Relaxed structures: Fm-3m Au(111) on Fm-3m Li2O(111)

9 cells of Au(111) on 7 of Li2O(111), with [01-1] along [2-31]; the film is strained by −2.1% and −2.1% in the plane and +2.8% along its normal. The learned potential PET-MAD placed the film on the substrate, for up to three pairs of terminations. DFT then relaxed up to 6 Å on each side of the interface, with the rest of the substrate held and the rest of the film rigid, and the same atoms of each slab alone.

The interface (Au45Li98O49), relaxed in r2SCAN+rVV10:
192
Lattice="-1.6139 8.3859 0 -6.4555 -5.5906 0 0 0 43.2" pbc="T T F"
Li -6.454 -3.729 6.902
Li -4.84 -0.934 6.902
Li -1.612 -0.934 6.902
Li -6.454 1.861 6.902
Li -3.226 1.861 6.902
Li -4.84 4.656 6.902
Li -1.612 4.656 6.902
O -4.839 -2.797 7.529
O -6.453 -0.001 7.529
O -3.225 -0.001 7.529
O -8.067 2.794 7.529
O -4.839 2.794 7.529
O -1.611 2.794 7.529
O -3.225 5.589 7.529
Li -6.451 -1.863 8.188
Li -3.223 -1.863 8.188
Li -4.837 0.932 8.188
Li -1.61 0.932 8.188
Li -6.451 3.727 8.188
Li -3.223 3.727 8.188
Li -1.61 6.522 8.188
Li -4.841 -2.798 9.499
Li -6.455 -0.002 9.499
Li -3.227 -0.002 9.499
Li -4.841 2.793 9.499
Li -1.613 2.793 9.499
Li -3.227 5.588 9.499
Li -1.613 8.383 9.499
O -6.451 -1.864 10.156
O -3.223 -1.864 10.156
O -4.837 0.931 10.156
O -1.609 0.931 10.156
O -6.451 3.726 10.156
O -3.223 3.726 10.156
O -1.609 6.522 10.156
Li -6.454 -3.729 10.803
Li -4.84 -0.934 10.803
Li -1.613 -0.934 10.803
Li -6.454 1.862 10.803
Li -3.227 1.862 10.803
Li -4.84 4.657 10.803
Li -1.613 4.657 10.803
Li -6.455 -1.863 12.108
Li -3.228 -1.863 12.108
Li -4.842 0.932 12.108
Li -1.614 0.932 12.108
Li -6.455 3.727 12.108
Li -3.228 3.727 12.108
Li -1.614 6.522 12.108
O -6.455 -3.727 12.767
O -4.842 -0.932 12.767
O -1.614 -0.932 12.767
O -6.455 1.863 12.767
O -3.228 1.863 12.767
O -4.842 4.659 12.767
O -1.614 4.659 12.767
Li -4.842 -2.795 13.426
Li -6.455 0 13.426
Li -3.228 0 13.426
Li 0 0 13.426
Li -4.842 2.795 13.426
Li -1.614 2.795 13.426
Li -3.228 5.591 13.426
Li -6.455 -3.727 14.744
Li -4.842 -0.932 14.744
Li -1.614 -0.932 14.744
Li -6.455 1.863 14.744
Li -3.228 1.863 14.744
Li -4.842 4.659 14.744
Li -1.614 4.659 14.744
O -4.842 -2.795 15.403
O -6.455 0 15.403
O -3.228 0 15.403
O 0 0 15.403
O -4.842 2.795 15.403
O -1.614 2.795 15.403
O -3.228 5.591 15.403
Li -6.455 -1.863 16.062
Li -3.228 -1.863 16.062
Li -4.842 0.932 16.062
Li -1.614 0.932 16.062
Li -6.455 3.727 16.062
Li -3.228 3.727 16.062
Li -1.614 6.522 16.062
Li -4.842 -2.795 17.379
Li -6.455 0 17.379
Li -3.228 0 17.379
Li 0 0 17.379
Li -4.842 2.795 17.379
Li -1.614 2.795 17.379
Li -3.228 5.591 17.379
O -6.455 -1.863 18.038
O -3.228 -1.863 18.038
O -4.842 0.932 18.038
O -1.614 0.932 18.038
O -6.455 3.727 18.038
O -3.228 3.727 18.038
O -1.614 6.522 18.038
Li -6.455 -3.727 18.697
Li -4.842 -0.932 18.697
Li -1.614 -0.932 18.697
Li -6.455 1.863 18.697
Li -3.228 1.863 18.697
Li -4.842 4.659 18.697
Li -1.614 4.659 18.697
Li -6.454 -1.862 20.01
Li -3.227 -1.865 20.01
Li -4.843 0.932 20.01
Li -1.614 0.931 20.009
Li -6.455 3.728 20.009
Li -3.23 3.727 20.01
Li -1.614 6.521 20.01
O -6.454 -3.725 20.661
O -4.84 -0.933 20.662
O -1.614 -0.934 20.663
O -6.456 1.865 20.659
O -3.229 1.863 20.66
O -4.843 4.66 20.667
O -1.617 4.658 20.661
Li -4.84 -2.794 21.321
Li -6.456 0.001 21.318
Li -3.228 -0.002 21.314
Li -8.068 2.795 21.314
Li -4.846 2.797 21.319
Li -1.615 2.796 21.31
Li -3.229 5.587 21.321
Li -6.469 -3.731 22.647
Li -3.219 1.863 22.645
Li -4.838 -0.926 22.656
Li -1.613 -0.923 22.651
Li -6.463 1.865 22.654
Li -1.61 4.647 22.653
Li -4.843 4.657 22.667
O -4.839 -2.789 23.297
O -6.454 -0.001 23.269
O -3.222 0.001 23.281
O -0.006 0.001 23.275
O -4.85 2.799 23.286
O -1.616 2.79 23.274
O -3.228 5.581 23.298
Li -6.44 -1.869 23.963
Li -3.213 -1.853 23.98
Li -1.62 0.933 23.986
Li -4.84 0.952 23.953
Li -6.485 3.736 23.971
Li -3.228 3.708 23.977
Li -1.621 6.502 23.955
Au -4.507 -2.428 26.415
Au -3.403 5.1 26.415
Au -6.621 -4.265 26.468
Au -7.201 -1.449 26.53
Au -2.34 -0.526 26.46
Au -2.849 2.26 26.464
Au -5.499 3.172 26.465
Au -5.021 0.362 26.558
Au -7.685 1.362 26.565
Au -4.99 -3.908 28.926
Au -2.854 -2.042 28.916
Au -3.91 3.563 28.928
Au -5.534 -1.123 28.966
Au -0.701 -0.169 28.959
Au -3.377 0.759 28.957
Au -6.06 1.698 28.975
Au -1.23 2.616 28.955
Au -1.779 5.421 28.966
Au -6.036 -2.566 31.376
Au -3.884 -0.702 31.376
Au -6.574 0.23 31.376
Au -1.733 1.161 31.376
Au -4.422 2.093 31.376
Au -7.112 3.025 31.376
Au -2.271 3.957 31.376
Au -4.96 4.889 31.376
Au -2.808 6.752 31.376
Au -6.571 -4.12 33.822
Au -4.419 -2.257 33.822
Au -7.109 -1.325 33.822
Au -2.268 -0.393 33.822
Au -4.957 0.538 33.822
Au -7.647 1.47 33.822
Au -2.806 2.402 33.822
Au -5.495 3.334 33.822
Au -3.344 5.197 33.822
Au -4.96 -3.808 36.331
Au -2.808 -1.944 36.331
Au -5.498 -1.013 36.331
Au -0.656 -0.081 36.331
Au -3.346 0.851 36.331
Au -6.036 1.783 36.331
Au -1.194 2.714 36.331
Au -3.884 3.646 36.331
Au -1.732 5.51 36.331

The strained slab of Fm-3m Au(111) alone (Au45), relaxed in r2SCAN+rVV10:
45
Lattice="-1.6139 8.3859 0 -6.4555 -5.5906 0 0 0 23.04" pbc="T T F"
Au -6.641 -4.3 6.629
Au -4.489 -2.436 6.63
Au -7.179 -1.504 6.63
Au -2.337 -0.572 6.63
Au -5.027 0.359 6.63
Au -7.717 1.291 6.63
Au -2.875 2.223 6.629
Au -5.564 3.155 6.63
Au -3.413 5.018 6.63
Au -5.017 -3.968 9.091
Au -2.865 -2.104 9.091
Au -5.555 -1.173 9.091
Au -0.714 -0.241 9.092
Au -3.403 0.691 9.091
Au -6.093 1.623 9.091
Au -1.251 2.554 9.091
Au -3.941 3.486 9.091
Au -1.789 5.35 9.091
Au -6.072 -2.678 11.526
Au -3.921 -0.815 11.526
Au -6.61 0.117 11.526
Au -1.769 1.049 11.526
Au -4.458 1.981 11.526
Au -7.148 2.912 11.526
Au -2.307 3.844 11.526
Au -4.996 4.776 11.526
Au -2.845 6.639 11.526
Au -6.607 -4.233 13.972
Au -4.456 -2.37 13.972
Au -7.145 -1.438 13.972
Au -2.304 -0.506 13.972
Au -4.993 0.426 13.972
Au -7.683 1.357 13.972
Au -2.842 2.289 13.972
Au -5.531 3.221 13.972
Au -3.38 5.085 13.972
Au -4.996 -3.921 16.481
Au -2.844 -2.057 16.481
Au -5.534 -1.125 16.481
Au -0.692 -0.194 16.481
Au -3.382 0.738 16.481
Au -6.072 1.67 16.481
Au -1.23 2.602 16.481
Au -3.92 3.534 16.481
Au -1.768 5.397 16.481
